Relaxed point defects in BiNaS2 (C2/m)

Each is one defect in a periodic cell, named by the atoms that it adds and removes. Nearby atoms may have rearranged, and its site needn't be the most stable one. Unless it was free, the lattice is the bulk crystal's, which may come from another functional.

One Bi vacancy (Bi14Na15S30), relaxed in r2SCAN+rVV10:
59
Lattice="9.4811 0 6.5413 0 -11.9856 0 8.2356 17.9784 -6.5735" pbc="T T T"
Bi 8.239 9.904 -6.561
Na 8.25 6.049 -6.534
S 7.126 8.135 -5.029
S 7.136 12.053 -4.981
S 10.525 10.04 -4.909
S 10.459 13.968 -4.941
S 6.525 4.462 -4.755
S 10.637 5.987 -4.818
Bi 9.389 11.989 -3.357
Na 5.822 2.052 -3.295
Na 9.358 4.055 -3.268
Na 9.413 7.969 -3.267
Na 5.887 9.971 -3.299
Na 12.974 9.952 -3.269
S 8.275 2.015 -1.66
S 4.608 0.014 -1.587
S 11.799 3.942 -1.642
S 8.002 5.994 -1.627
S 15.285 5.968 -1.635
S 15.375 9.873 -1.596
S 8.306 9.98 -1.62
S 11.668 11.948 -1.621
S 4.732 -3.893 -1.544
S 4.725 3.911 -1.489
S 11.86 7.965 -1.548
Bi 7.01 -4.021 -0.155
Bi 14.138 3.854 -0.204
Na 10.427 5.974 -0.188
Bi 7.017 4.034 -0.14
Bi 10.665 9.919 -0.073
Na 14.168 11.925 -0.056
Na 3.545 -5.976 -0.025
Bi 3.582 -2.014 -0.026
Na 7.081 0 -0.001
Bi 3.559 2.047 -0.015
Bi 10.59 2.019 -0.017
Bi 14.398 7.918 -0.003
S 12.931 1.945 1.539
S 6.011 -6.005 1.617
S 9.444 -4.082 1.639
S 9.548 -0.011 1.618
S 9.502 4.023 1.625
S 12.926 10.01 1.635
S 5.809 -1.944 1.662
S 5.825 1.936 1.669
S 14.261 5.604 1.961
Bi 8.326 -5.985 3.11
Na 4.691 -4.026 3.22
Na 8.287 -2.022 3.214
Bi 4.66 0.026 3.169
Bi 11.802 -0.034 3.207
Na 8.3 1.997 3.229
Na 11.968 3.991 3.234
Na 11.846 -3.879 3.313
S 7.155 -4.083 4.835
S 10.604 -5.805 4.879
S 10.678 -1.907 4.944
S 10.734 2.058 4.911
Bi 9.517 -4.05 6.424
